Relaxed structures from a DFT study of these cases:
- a Si vacancy with added H near the interface of HfO2/SiO2 on Si0.75Ge0.25(001) strained to Si
- a Si vacancy near the interface of HfO2/SiO2 on Si0.75Ge0.25(001) strained to Si

They can include metastable forms and reference structures, such as a clean host or a free molecule. Learned potentials proposed many of the starting structures, and made any amorphous part.

A periodic cell (Ge22H4Hf33O130Si99, charge +3, net moment 1 μB), relaxed in r2SCAN:
288
Lattice="10.8885 0 0 0 10.8885 0 1.0626 -0.3853 38.1647" pbc="T T T"
O 2.8 2.769 0.163
Si 4.008 3.864 0.197
O 8.277 8.137 0.211
Si 9.442 9.27 0.173
Si 1.545 1.754 0.299
Si 1.955 7.039 0.252
Si 4.031 9.395 0.254
Si 7.458 1.795 0.446
Si 7.174 6.969 0.37
Si 9.1 3.57 0.451
Si 0.208 8.13 1.509
Ge 2.781 0.051 1.564
Si 8.466 0.053 1.642
Si 5.637 2.772 1.618
Ge 5.545 8.178 1.641
Si 3.017 5.5 1.653
Ge 10.892 2.751 1.783
Ge 8.264 5.367 1.755
Si 4.239 1.377 2.932
Si 9.761 6.786 2.947
Ge 1.502 4.204 2.981
Si 1.467 9.516 2.978
Ge 6.972 9.609 2.958
Si 6.861 4.084 3.145
Si 4.28 6.806 3.109
Si 9.705 1.291 3.187
Si 5.558 0.039 4.394
Ge 2.857 2.723 4.398
Ge 8.348 8.149 4.383
Si 2.858 8.197 4.386
Si 8.283 2.706 4.452
Si 0.131 5.485 4.46
Si 5.589 5.467 4.526
Si 0.197 10.834 4.486
Si 1.495 1.357 5.843
Si 6.919 1.356 5.77
Si 4.202 4.093 5.788
Si 9.659 4.084 5.803
Si 1.508 6.84 5.753
Si 6.976 6.816 5.845
Si 4.224 9.548 5.778
Si 9.684 9.517 5.794
Si 2.903 0.037 7.192
Ge 8.288 -0.009 7.179
Ge 5.551 2.709 7.17
Si 10.969 2.703 7.222
Ge 2.835 5.454 7.175
Si 8.342 5.454 7.212
Ge 11.01 8.132 7.19
Si 5.602 8.204 7.187
Si 1.444 4.097 8.547
Si 4.234 6.821 8.528
Si 4.25 1.351 8.604
Si 9.574 1.37 8.636
Ge 6.938 4.085 8.581
Si 9.662 6.791 8.618
Si 6.952 9.529 8.606
Ge 1.496 9.566 8.551
Si 10.959 -0.005 9.94
Si 2.859 2.757 9.885
Si 5.612 5.505 9.947
Si 5.625 0.012 9.996
Si 10.999 5.404 9.977
Ge 2.876 8.143 9.961
Si 8.313 8.175 9.98
Ge 8.126 2.653 10.162
Si 1.496 1.37 11.141
Si 4.067 4.302 11.19
Si 9.609 4.078 11.331
Si 1.482 6.777 11.318
Si 6.96 6.818 11.334
Si 4.312 9.497 11.268
Si 9.638 9.545 11.384
Si 6.667 1.281 11.727
Ge 2.967 0.113 12.487
Ge 11.033 2.656 12.571
Si 11.053 8.163 12.723
Ge 8.262 5.423 12.771
Si 2.936 5.576 12.786
Ge 5.679 8.211 12.777
Si 8.318 -0.031 12.903
Si 4.601 1.398 13.719
Si 1.664 9.564 13.84
Ge 1.552 4.059 13.896
Si 9.814 1.313 14.118
Si 9.727 6.802 14.108
Si 4.258 6.944 14.217
Si 6.951 4.055 14.265
Ge 7.061 9.489 14.417
Si 2.855 2.531 15.106
Si 0.677 0.188 15.289
Si 10.939 5.195 15.291
Si 5.078 10.518 15.29
Si 8.734 2.935 15.398
Si 3.291 8.827 15.354
O 1.895 1.266 15.481
Si 5.813 5.743 15.519
Si 8.264 7.786 15.687
O 9.841 4.08 15.823
O 7.061 6.717 15.906
H 0.854 5.841 16.344
O 3.171 3.252 16.509
H 5.253 0.211 16.65
O 8.219 2.128 16.702
O 11.33 10.352 16.727
O 2.542 8.703 16.814
O 5.061 5.438 16.909
O 8.936 8.042 17.137
Si 1.343 9.387 17.717
O 6.543 3.603 17.931
Si 2.642 3.312 18.07
O 1.121 3.933 18.148
O 10.117 5.884 18.13
Si 7.886 2.723 18.193
Si 5.341 4.63 18.294
O 11.264 8.244 18.303
Si 9.848 7.465 18.38
O 2.696 1.814 18.63
O 9.278 3.456 18.623
O 3.868 4.125 18.77
Si 10.572 4.457 18.803
O 2.014 10.218 18.907
O 7.398 1.565 19.17
O 5.967 5.546 19.453
Si 2.12 0.751 19.704
O 9.065 7.709 19.783
O 0.625 1.291 20.045
O 6.702 10.077 20.128
Si 7.561 0.55 20.422
O 10.806 4.7 20.36
O 9.172 0.295 20.509
O 3.011 0.61 21.023
Si 6.428 5.183 20.976
Si 10.42 1.044 21.194
O 7.88 4.528 21.196
Si 9.24 7.991 21.386
Hf 6.03 8.815 21.483
O 5.327 4.149 21.598
O 6.43 6.665 21.65
O 10.416 8.96 21.696
O 7.145 1.185 21.831
O 3.297 5.753 21.805
O 10.053 2.424 22.035
Hf 9.762 4.468 21.983
O 4.179 8.228 22.004
O 9.364 6.58 22.227
O 7.903 8.578 22.199
O 2.89 3.14 22.322
O 1.583 7.693 22.285
Si 3.926 4.364 22.351
O 11.05 0.278 22.475
Si 3.048 7.183 22.507
O 5.414 10.287 22.736
Hf 3.192 1.041 22.96
O 11.327 4.817 23.287
Hf 0.726 9.23 23.262
O 2.611 9.957 23.423
Hf 7.614 6.644 23.487
Hf 6.61 0.845 23.716
O 4.94 1.967 23.749
O 1.612 1.811 23.875
O 3.868 4.605 24.005
O 6.501 5.017 23.967
Hf 10.458 1.536 24.102
O 8.892 4.858 24.081
O 8.435 1.985 24.165
O 3.377 7.212 24.185
O 5.909 7.625 24.173
Hf 1.875 3.826 24.322
Hf 4.458 9.195 24.28
O 11.489 7.822 24.795
Hf 10.456 6.027 24.882
O 8.76 7.449 24.938
O 10.661 10.598 24.875
Hf 5.065 5.931 25.13
O 6.235 10.142 25.055
O 3.732 0.342 25.201
Hf 7.531 3.608 25.162
O 11.019 3.076 25.399
O 1.404 5.476 25.615
O 6.608 1.668 25.715
Hf 4.568 2.207 25.885
O 2.736 3.007 26.047
O 5.614 4.016 26.076
Hf 2.174 7.315 26.153
O 3.732 8.772 26.177
O 6.717 6.272 26.471
O 3.78 6.024 26.655
O 8.622 9.76 26.671
O 9.806 5.982 26.755
Hf 6.84 -0.259 26.918
Hf 8.315 7.58 26.932
Hf 10.538 10.42 26.926
O 1.468 0.775 27
O 1.291 9.113 27.012
Hf 3.033 10.474 27.045
O 8.012 3.75 27.061
O 9.936 1.451 27.176
Hf 0.945 2.712 27.291
O 4.701 0.883 27.508
O 6.519 8.799 27.714
Hf 6.517 4.908 28.032
O 1.945 6.888 28.215
O 9.986 7.927 28.172
O 7.277 1.115 28.355
O 10.4 3.901 28.359
Hf 8.884 2.485 28.521
O 2.248 3.774 28.469
O 4.91 3.647 28.585
Hf 3.382 5.459 28.627
O 8.034 6.156 28.696
Hf 9.964 5.843 28.889
O 5.227 6.37 28.999
O 2.776 9.703 29.006
O 10.626 10.322 29.017
Hf 0.843 8.502 29.114
Hf 5.6 1.867 29.341
O 0.922 1.852 29.507
Hf 5.772 8.308 29.532
O 7.294 3.451 29.553
O 5.404 10.455 29.803
O 3.735 1.49 30.06
Hf 2.356 2.951 30.34
O 11.068 6.931 30.275
O 9.269 1.865 30.432
O 2.904 5.107 30.527
O 7.383 8.182 30.523
Hf 10.894 0.476 30.723
Hf 3.603 10.342 30.654
O 9.526 4.647 30.897
O 4.404 8.448 31.048
O 0.93 9.352 31.032
O 5.854 2.479 31.396
Hf 7.924 3.222 31.527
O 1.947 0.845 31.759
O 1.054 3.681 31.802
Si 10.573 4.492 32.102
Si 7.702 8.395 32.087
O 3.498 3.371 32.22
O 7.071 4.906 32.232
Hf 11.151 7.853 32.255
O 9.88 0.07 32.431
O 2.38 7.206 32.419
O 9.161 7.839 32.383
O 7.446 9.944 32.462
Hf 2.505 5.176 32.575
Si 4.825 2.589 32.653
O 7.811 1.705 32.814
O 11.222 5.802 32.778
O 6.492 7.578 32.91
O 3.221 9.829 32.865
Si 8.405 0.231 33.057
Si 2.748 0.463 33.136
O 4.253 1.125 33.088
O 4.711 5.928 33.089
Hf 4.051 7.942 33.084
O 9.761 3.571 33.218
Si 6.358 5.925 33.22
O 5.421 3.32 34
O 11.203 8.692 34.086
O 1.915 0.767 34.462
O 2.412 5.16 34.566
O 8.257 0.038 34.696
O 7.162 5.823 34.655
Si 9.962 3.417 34.856
O 3.416 7.584 34.984
O 11.484 2.876 35.244
O 9.62 4.887 35.439
O 9.25 7.447 35.433
O 3.469 2.526 35.534
O 8.787 2.488 35.452
Si 5.092 2.781 35.499
Si 10.756 8.105 35.492
Si 1.933 1.954 35.556
Si 8.472 6.036 35.579
Si 2.429 6.421 35.556
Si 7.787 1.222 35.671
O 6.177 1.562 35.678
O 11.823 6.968 35.929
O 5.411 3.769 36.788
O 10.779 9.189 36.77
O 1.815 1.264 37.045
O 2.835 5.827 37.052
O 7.852 5.959 37.106
O 8.076 0.739 37.203
H 5.738 9.589 37.217
H 10.713 3.668 37.34
O 3.976 7.906 38.008

A periodic cell (Ge22H4Hf33O130Si99, charge +4), relaxed in r2SCAN:
288
Lattice="10.8885 0 0 0 10.8885 0 1.0626 -0.3853 38.1647" pbc="T T T"
O 2.851 2.789 0.178
Si 4.055 3.889 0.173
Si 2.008 7.064 0.227
O 8.329 8.152 0.228
Si 9.486 9.291 0.15
Si 4.09 9.416 0.222
Si 1.593 1.777 0.285
Si 7.516 1.822 0.414
Si 9.163 3.595 0.416
Si 7.223 6.985 0.356
Si 0.269 8.161 1.494
Ge 2.849 0.073 1.558
Si 8.523 0.084 1.629
Si 5.704 2.805 1.6
Si 3.073 5.53 1.638
Ge 5.598 8.209 1.641
Ge 8.331 5.38 1.749
Ge 0.054 2.784 1.782
Si 4.319 1.404 2.909
Si 9.825 6.813 2.924
Ge 7.036 9.639 2.941
Ge 1.567 4.232 2.965
Si 1.53 9.54 2.968
Si 6.924 4.104 3.142
Si 4.336 6.83 3.102
Si 9.764 1.314 3.179
Si 5.629 0.066 4.386
Si 8.348 2.728 4.447
Ge 2.943 2.759 4.371
Si 0.195 5.514 4.445
Si 2.918 8.223 4.382
Ge 8.417 8.177 4.364
Si 0.268 -0.025 4.473
Si 5.654 5.497 4.515
Si 1.596 1.384 5.805
Si 6.994 1.375 5.77
Si 4.266 4.131 5.786
Si 9.73 4.11 5.787
Si 7.045 6.847 5.826
Si 1.568 6.868 5.75
Si 9.759 9.536 5.777
Si 4.292 9.574 5.768
Ge 8.374 0.006 7.169
Si 2.975 0.063 7.18
Si 0.21 2.745 7.168
Ge 5.615 2.732 7.15
Ge 2.901 5.495 7.18
Si 8.407 5.486 7.186
Si 5.668 8.226 7.173
Ge 11.074 8.159 7.191
Si 9.763 1.366 8.55
Ge 6.999 4.116 8.546
Si 4.299 6.866 8.54
Ge 1.579 9.586 8.547
Si 4.308 1.392 8.595
Si 1.521 4.131 8.556
Si 9.719 6.809 8.609
Si 7.034 9.536 8.59
Si 2.928 2.791 9.902
Si 5.661 5.514 9.94
Si 5.684 0.04 9.962
Si 11.075 0.013 9.958
Ge 8.361 2.704 9.978
Si 11.069 5.454 9.976
Ge 2.964 8.211 9.989
Si 8.367 8.173 9.986
Si 1.602 1.399 11.194
Si 4.131 4.333 11.226
Si 9.683 4.108 11.317
Si 1.54 6.835 11.315
Si 6.99 6.814 11.336
Si 4.394 9.579 11.326
Si 7.105 1.238 11.4
Si 9.719 9.54 11.36
Ge 3.128 0.247 12.596
Ge 11.054 2.649 12.568
Si 11.105 8.18 12.742
Ge 8.19 5.309 12.754
Si 2.922 5.593 12.794
Ge 5.689 8.193 12.781
Si 8.37 -0.089 12.906
Ge 1.527 4.069 13.914
Si 1.727 9.639 13.861
Si 9.809 1.3 14.097
Si 9.691 6.768 14.051
Si 4.619 1.55 14.155
Si 6.673 3.792 14.186
Si 4.229 6.966 14.225
Ge 7.034 9.453 14.418
Si 2.738 2.572 15.245
Si 0.627 0.189 15.32
Si 10.834 5.157 15.269
Si 8.611 2.857 15.352
Si 3.285 8.844 15.418
Si 5.728 5.663 15.485
Si 5.122 10.505 15.473
O 1.758 1.329 15.614
Si 8.222 7.696 15.647
O 9.649 4.084 15.7
O 7.09 6.521 15.739
H 0.692 5.757 16.383
O 3.062 3.351 16.598
O 8.13 2.096 16.686
O 11.239 10.283 16.702
O 2.478 8.675 16.836
H 5.446 -0.016 16.878
O 5.035 5.432 16.914
O 8.831 7.963 17.118
Si 1.261 9.359 17.728
O 6.46 3.566 17.923
O 10.024 5.857 18.142
Si 7.813 2.696 18.191
Si 2.572 3.352 18.169
O 1.044 3.939 18.21
Si 5.296 4.629 18.317
O 11.173 8.218 18.293
Si 9.756 7.436 18.387
O 9.209 3.431 18.597
O 2.657 1.838 18.68
O 3.818 4.17 18.828
Si 10.482 4.445 18.841
O 1.933 10.233 18.881
O 7.335 1.532 19.158
O 5.966 5.541 19.447
Si 2.061 0.746 19.721
O 8.982 7.706 19.782
O 0.568 1.289 20.054
O 6.651 10.056 20.127
Si 7.509 0.528 20.424
O 10.718 4.697 20.387
O 9.122 0.286 20.499
O 2.951 0.57 21.031
Si 6.396 5.178 20.986
Si 10.363 1.031 21.203
O 7.837 4.503 21.202
Si 9.19 7.983 21.39
Hf 5.986 8.804 21.498
O 5.284 4.145 21.586
O 6.399 6.66 21.653
O 10.384 8.938 21.672
O 7.1 1.171 21.829
O 3.251 5.739 21.805
O 10.005 2.41 22.044
Hf 9.7 4.448 22.025
O 4.135 8.213 21.993
O 9.31 6.571 22.227
O 7.864 8.581 22.213
O 2.858 3.121 22.315
Si 3.887 4.352 22.349
O 1.541 7.678 22.285
O 10.986 0.257 22.48
Si 3.007 7.17 22.507
O 5.359 10.286 22.74
Hf 3.158 1.023 22.968
O 11.291 4.808 23.293
Hf 0.682 9.213 23.258
O 2.565 9.941 23.429
Hf 7.577 6.647 23.502
Hf 6.572 0.834 23.72
O 4.906 1.961 23.753
O 1.572 1.796 23.867
O 3.832 4.593 24.001
O 6.467 5.012 23.961
Hf 10.42 1.519 24.115
O 8.855 4.854 24.092
O 8.397 1.979 24.165
O 3.341 7.202 24.183
O 5.869 7.622 24.17
Hf 1.839 3.813 24.321
Hf 4.415 9.188 24.287
O 11.457 7.811 24.796
Hf 10.428 6.018 24.89
O 8.734 7.447 24.943
O 10.628 10.582 24.881
Hf 5.03 5.92 25.126
O 6.202 10.132 25.054
O 3.698 0.33 25.195
Hf 7.492 3.599 25.163
O 10.989 3.066 25.4
O 1.375 5.464 25.618
O 6.575 1.658 25.716
Hf 4.536 2.199 25.884
O 2.703 2.996 26.044
O 5.578 4.007 26.073
Hf 2.143 7.305 26.152
O 3.702 8.762 26.181
O 6.692 6.26 26.462
O 3.752 6.016 26.654
O 8.59 9.755 26.673
O 9.779 5.973 26.761
Hf 6.806 -0.269 26.919
Hf 8.287 7.575 26.935
Hf 10.507 10.408 26.929
O 1.438 0.766 27.002
O 1.262 9.104 27.011
Hf 3.002 10.466 27.045
O 7.983 3.741 27.058
O 9.91 1.442 27.172
Hf 0.92 2.705 27.291
O 4.671 0.873 27.505
O 6.494 8.782 27.709
Hf 6.493 4.902 28.031
O 1.917 6.878 28.215
O 9.96 7.923 28.172
O 7.253 1.107 28.352
O 10.375 3.892 28.36
Hf 8.859 2.476 28.516
O 2.226 3.768 28.469
O 4.888 3.637 28.586
Hf 3.357 5.456 28.624
O 8.008 6.151 28.698
Hf 9.939 5.837 28.887
O 5.204 6.362 28.997
O 2.751 9.693 29.001
O 10.603 10.316 29.022
Hf 0.821 8.497 29.11
Hf 5.58 1.859 29.335
O 0.908 1.846 29.51
Hf 5.762 8.296 29.531
O 7.276 3.447 29.551
O 5.383 10.437 29.792
O 3.721 1.478 30.066
Hf 2.346 2.943 30.337
O 11.045 6.928 30.276
O 9.25 1.857 30.43
O 2.889 5.102 30.528
O 7.377 8.183 30.523
Hf 3.583 10.328 30.647
Hf 10.88 0.472 30.722
O 9.514 4.639 30.899
O 4.389 8.435 31.044
O 0.925 9.347 31.029
O 5.848 2.464 31.391
Hf 7.912 3.214 31.52
O 1.936 0.839 31.766
O 1.048 3.674 31.803
Si 10.567 4.485 32.099
Si 7.697 8.398 32.086
O 3.494 3.367 32.22
O 7.07 4.901 32.236
Hf 11.144 7.844 32.242
O 9.873 0.069 32.434
O 2.374 7.199 32.42
O 9.155 7.844 32.393
O 7.435 9.945 32.464
Si 4.821 2.582 32.646
Hf 2.498 5.17 32.57
O 7.806 1.708 32.829
O 11.215 5.796 32.778
O 6.486 7.577 32.909
O 3.222 9.825 32.864
Si 8.398 0.231 33.055
Si 2.747 0.458 33.135
O 4.249 1.126 33.102
O 4.71 5.923 33.096
Hf 4.05 7.938 33.072
O 9.764 3.564 33.222
Si 6.358 5.925 33.218
O 5.43 3.317 33.988
O 11.221 8.688 34.077
O 1.926 0.764 34.472
O 2.407 5.158 34.569
O 8.26 0.035 34.698
O 7.172 5.829 34.655
Si 9.974 3.419 34.852
O 3.421 7.591 34.984
O 11.496 2.879 35.25
O 9.632 4.888 35.442
O 9.266 7.453 35.44
Si 1.948 1.962 35.548
O 3.484 2.536 35.545
O 8.806 2.49 35.466
Si 5.107 2.787 35.485
Si 2.437 6.427 35.545
Si 10.775 8.107 35.48
Si 8.488 6.041 35.566
Si 7.799 1.226 35.663
O 6.19 1.57 35.69
O 11.836 6.975 35.947
O 5.437 3.79 36.767
O 10.801 9.208 36.752
O 2.864 5.838 37.046
O 1.842 1.283 37.052
O 7.878 5.972 37.107
O 8.095 0.742 37.202
H 5.8 9.609 37.188
H 10.798 3.719 37.326
O 4.038 7.924 37.99

A periodic cell (Ge22H4Hf33O130Si99, charge -4), relaxed in r2SCAN:
288
Lattice="10.8885 0 0 0 10.8885 0 1.0626 -0.3853 38.1647" pbc="T T T"
O 2.851 2.757 0.093
O 8.313 8.126 0.144
Si 4.056 3.856 0.244
Si 9.481 9.26 0.225
Si 2.007 7.048 0.302
Si 4.077 9.382 0.306
Si 1.605 1.738 0.351
Si 7.208 6.971 0.428
Si 7.503 1.787 0.5
Si 9.145 3.56 0.507
Si 0.251 8.126 1.515
Ge 2.836 0.049 1.569
Si 5.683 2.761 1.625
Si 8.515 0.043 1.655
Si 3.072 5.499 1.655
Ge 5.594 8.174 1.657
Ge 0.072 2.745 1.784
Ge 8.308 5.379 1.757
Si 4.301 1.369 2.967
Ge 1.563 4.204 3.02
Si 9.814 6.785 2.985
Si 1.522 9.512 2.991
Ge 7.022 9.611 2.998
Si 4.337 6.796 3.132
Si 9.765 1.287 3.196
Si 6.921 4.075 3.155
Si 5.618 0.038 4.408
Ge 2.931 2.727 4.387
Si 2.913 8.192 4.392
Ge 8.406 8.153 4.374
Si 8.35 2.705 4.458
Si 0.207 5.503 4.458
Si 5.653 5.457 4.531
Si 0.259 10.837 4.49
Si 1.581 1.36 5.834
Si 6.98 1.365 5.793
Si 4.264 4.094 5.812
Si 9.745 4.096 5.81
Si 1.569 6.849 5.786
Si 7.041 6.816 5.84
Si 4.278 9.537 5.796
Si 9.741 9.521 5.801
Si 2.971 0.048 7.197
Ge 8.362 -0.005 7.18
Ge 5.615 2.722 7.187
Si 11.084 2.716 7.202
Ge 2.91 5.472 7.192
Si 8.407 5.469 7.197
Si 5.662 8.181 7.182
Ge 11.072 8.151 7.201
Si 4.357 1.299 8.625
Si 9.662 1.435 8.593
Si 1.556 4.09 8.583
Ge 7.07 4.071 8.585
Si 4.318 6.811 8.579
Si 9.723 6.806 8.63
Ge 1.563 9.575 8.582
Si 6.945 9.563 8.584
Si 10.997 0.039 9.924
Si 2.998 2.75 9.902
Si 5.666 5.436 9.95
Si 8.33 8.219 9.943
Si 5.919 0.208 10.036
Si 11.074 5.419 9.981
Ge 2.993 8.202 10.002
Ge 8.062 2.444 10.143
Si 1.563 1.395 11.146
Si 9.604 4.028 11.173
Si 4.486 9.652 11.194
Si 1.561 6.8 11.306
Si 6.992 6.831 11.302
Si 4.475 3.952 11.366
Si 9.534 9.698 11.368
Ge 3.015 0.1 12.481
Ge 11.017 2.673 12.503
Ge 8.362 5.446 12.665
Si 3.041 5.459 12.671
Ge 5.68 8.229 12.727
Si 11.031 8.239 12.655
Si 8.039 0.25 12.822
Si 5.987 2.453 12.777
Ge 1.56 4.06 13.84
Si 1.654 9.595 13.82
Si 9.736 1.334 14.045
Si 4.354 1.308 14.077
Si 4.25 6.887 14.144
Si 9.744 6.854 14.06
Si 7.024 4.074 14.158
Ge 7.018 9.558 14.367
Si 0.551 0.175 15.248
Si 2.656 2.499 15.191
Si 10.967 5.242 15.219
Si 8.777 3.015 15.335
Si 3.222 8.717 15.317
Si 5.855 5.742 15.43
Si 5 10.361 15.431
Si 8.254 7.836 15.623
O 1.587 1.364 15.704
O 9.887 4.136 15.841
O 7.07 6.743 15.879
H 0.862 5.863 16.31
O 3.05 3.316 16.545
O 8.209 2.232 16.661
O 11.186 10.236 16.655
O 2.421 8.579 16.781
H 5.194 -0.123 16.856
O 5.142 5.392 16.861
O 8.886 8.065 17.133
Si 1.262 9.35 17.636
Si 2.601 3.38 18.096
O 6.498 3.559 18.088
Si 7.882 2.72 18.164
O 1.084 3.986 18.241
O 10.054 5.913 18.155
Si 5.329 4.662 18.282
Si 9.78 7.498 18.371
O 11.199 8.274 18.381
O 2.684 1.896 18.699
O 9.246 3.467 18.667
O 3.839 4.206 18.769
Si 10.517 4.497 18.815
O 1.983 10.264 18.759
O 7.488 1.468 19.079
O 5.926 5.599 19.46
Si 2.079 0.738 19.633
O 9.011 7.718 19.803
O 0.571 1.235 20.002
O 6.671 10.043 20.081
Si 7.557 0.495 20.358
O 10.717 4.741 20.387
O 9.152 0.192 20.543
O 2.947 0.554 20.97
Si 6.349 5.197 20.981
Si 10.401 0.984 21.175
O 7.794 4.517 21.197
Si 9.184 7.965 21.408
O 4.102 8.15 21.372
Hf 5.932 8.828 21.443
O 5.264 4.13 21.58
O 7.1 1.172 21.739
O 3.217 5.716 21.72
O 6.337 6.64 21.733
O 10.367 8.903 21.787
O 10.015 2.373 21.991
Hf 9.664 4.423 21.968
O 9.309 6.54 22.242
O 1.633 7.727 22.239
O 7.836 8.531 22.197
O 2.814 3.128 22.277
Si 3.847 4.355 22.302
Si 3.134 7.235 22.297
O 11.06 0.244 22.457
O 5.315 10.242 22.732
Hf 3.175 0.958 22.899
O 11.236 4.756 23.262
Hf 0.779 9.193 23.265
O 2.644 9.954 23.438
Hf 7.566 6.666 23.516
Hf 6.603 0.883 23.64
O 4.88 1.947 23.662
O 1.604 1.767 23.855
O 3.628 7.251 23.898
O 3.805 4.587 23.967
O 6.421 5.038 23.976
Hf 10.44 1.508 24.075
O 8.406 2.014 24.123
O 8.815 4.848 24.095
Hf 1.825 3.79 24.257
O 5.991 7.683 24.348
Hf 4.621 9.293 24.556
Hf 10.403 6.001 24.835
O 11.464 7.797 24.774
O 8.777 7.43 24.941
O 6.526 10.194 24.924
O 10.669 10.61 24.897
Hf 4.975 5.964 25.091
O 3.782 0.343 25.232
Hf 7.444 3.614 25.16
O 10.992 3.02 25.377
O 1.366 5.437 25.53
O 6.52 1.734 25.632
Hf 4.487 2.236 25.808
O 2.667 3.047 26.022
O 3.368 8.662 26.027
O 5.533 4.05 26.1
Hf 1.974 7.245 26.269
O 6.71 6.266 26.469
O 3.692 6.064 26.651
O 8.616 9.726 26.699
O 9.894 6.006 26.759
Hf 8.328 7.615 26.94
Hf 10.477 10.409 26.935
Hf 6.587 10.6 26.892
O 7.976 3.74 27.046
O 1.545 0.755 27.067
O 1.163 9.065 27.121
Hf 3.125 10.378 27.065
O 9.965 1.452 27.198
Hf 0.951 2.662 27.272
O 4.69 1.096 27.518
O 6.667 8.71 27.77
Hf 6.509 4.949 28.015
O 7.246 1.121 28.316
O 1.813 6.792 28.286
O 9.928 7.895 28.269
O 10.383 3.875 28.362
Hf 8.844 2.461 28.497
O 2.245 3.736 28.483
Hf 3.385 5.428 28.64
O 4.885 3.771 28.672
O 8.051 6.097 28.709
Hf 9.986 5.824 28.896
O 5.194 6.424 28.981
O 2.767 9.64 29.047
O 10.571 10.322 29.066
Hf 11.666 8.506 29.169
Hf 5.582 1.912 29.276
O 7.276 3.448 29.544
Hf 5.787 8.328 29.512
O 0.911 1.845 29.561
O 5.394 10.453 29.731
O 3.745 1.488 30.081
O 11.031 6.922 30.343
O 9.238 1.858 30.424
Hf 2.356 2.936 30.358
O 2.889 5.105 30.539
O 7.363 8.147 30.567
Hf 10.867 0.482 30.744
Hf 3.615 10.34 30.657
O 9.528 4.626 30.929
O 4.443 8.481 31.086
O 0.885 9.358 31.084
O 5.84 2.514 31.396
Hf 7.902 3.224 31.512
O 1.953 0.838 31.774
O 1.057 3.678 31.824
Si 10.57 4.475 32.138
Si 7.69 8.398 32.119
O 3.494 3.372 32.247
O 7.086 4.927 32.241
Hf 11.142 7.845 32.302
O 2.385 7.202 32.421
O 9.151 7.858 32.423
O 9.864 0.104 32.467
O 7.437 9.956 32.462
Hf 2.498 5.171 32.599
Si 4.833 2.598 32.67
O 7.785 1.714 32.803
O 11.22 5.788 32.814
O 3.226 9.828 32.879
O 6.495 7.59 32.968
Si 8.383 0.251 33.078
Si 2.76 0.465 33.149
O 4.27 1.119 33.076
O 4.729 5.929 33.099
Hf 4.056 7.939 33.101
O 9.778 3.551 33.252
Si 6.376 5.926 33.255
O 5.435 3.318 34.017
O 11.202 8.7 34.114
O 1.936 0.768 34.475
O 2.445 5.176 34.576
O 8.228 0.047 34.704
O 7.185 5.811 34.676
Si 9.983 3.409 34.899
O 3.42 7.593 34.982
O 11.509 2.862 35.251
O 8.793 2.477 35.444
O 9.264 7.439 35.424
O 3.484 2.536 35.507
Si 5.109 2.795 35.539
O 9.633 4.884 35.453
Si 10.765 8.11 35.536
Si 1.961 1.939 35.601
Si 8.486 6.034 35.634
Si 2.45 6.426 35.596
Si 7.795 1.22 35.722
O 6.185 1.561 35.683
O 11.828 6.947 35.903
O 5.444 3.782 36.798
O 10.816 9.184 36.79
O 1.871 1.239 37.061
O 2.862 5.849 37.068
O 7.865 5.965 37.135
O 8.115 0.74 37.223
H 5.792 9.569 37.262
H 10.708 3.614 37.356
O 4.026 7.902 37.984
